Relaxed structures from a DFT study of a free-standing (110) film of 10 cation layers cut from zinc blende (F-43m) GaN; indexed on a 4.5 × 4.5 × 4.5 Å cell, bare

They can include metastable forms, forms that only their symmetry keeps from distorting, and reference structures, such as a clean host or a free molecule. Many lattices were held, and may come from another functional. Learned potentials proposed many of the starting structures, and made any amorphous part.

A film (10 Ga and 10 N atoms), relaxed in r2SCAN+rVV10:
20
Lattice="3.1827 0 0 0 4.501 0 0 0 28.4" pbc="T T F"
N 1.59 3.38 7.014
Ga 3.182 4.285 7.244
N 3.181 1.136 8.624
Ga 1.59 2.239 8.584
N 1.59 3.368 10.219
Ga 3.181 4.494 10.239
N 3.181 1.125 11.817
Ga 1.59 2.251 11.809
N 1.59 3.373 13.405
Ga 3.181 4.497 13.406
N 3.181 1.123 14.995
Ga 1.59 2.247 14.993
Ga 3.181 0 16.59
N 1.59 3.375 16.583
N 3.181 1.117 18.181
Ga 1.59 2.244 18.161
N 1.589 3.386 19.776
Ga 3.181 4.489 19.816
Ga 1.589 2.034 21.156
N 3.181 1.129 21.386
